Relaxed crystal structures

Hf5Zn3 (P4/mmm), relaxed in r2SCAN:
{"group": "P4/mmm", "cell": {"a": 3.228, "c": 14.621}, "sites": [["Hf", "1a", 0, 0, 0], ["Hf", "2g", 0, 0, 0.238], ["Hf", "2h", 0.5, 0.5, 0.3782], ["Zn", "1b", 0, 0, 0.5], ["Zn", "2h", 0.5, 0.5, 0.1169]]}

Hf7Zn6 (I4/mmm), relaxed in r2SCAN:
{"group": "I4/mmm", "cell": {"a": 3.272, "c": 43.894}, "sites": [["Hf", "2a", 0, 0, 0], ["Hf", "4e", 0, 0, 0.075], ["Hf", "4e", 0, 0, 0.1503], ["Hf", "4e", 0, 0, 0.2273], ["Zn", "4e", 0, 0, 0.4626], ["Zn", "4e", 0, 0, 0.3876], ["Zn", "4e", 0, 0, 0.3123]]}
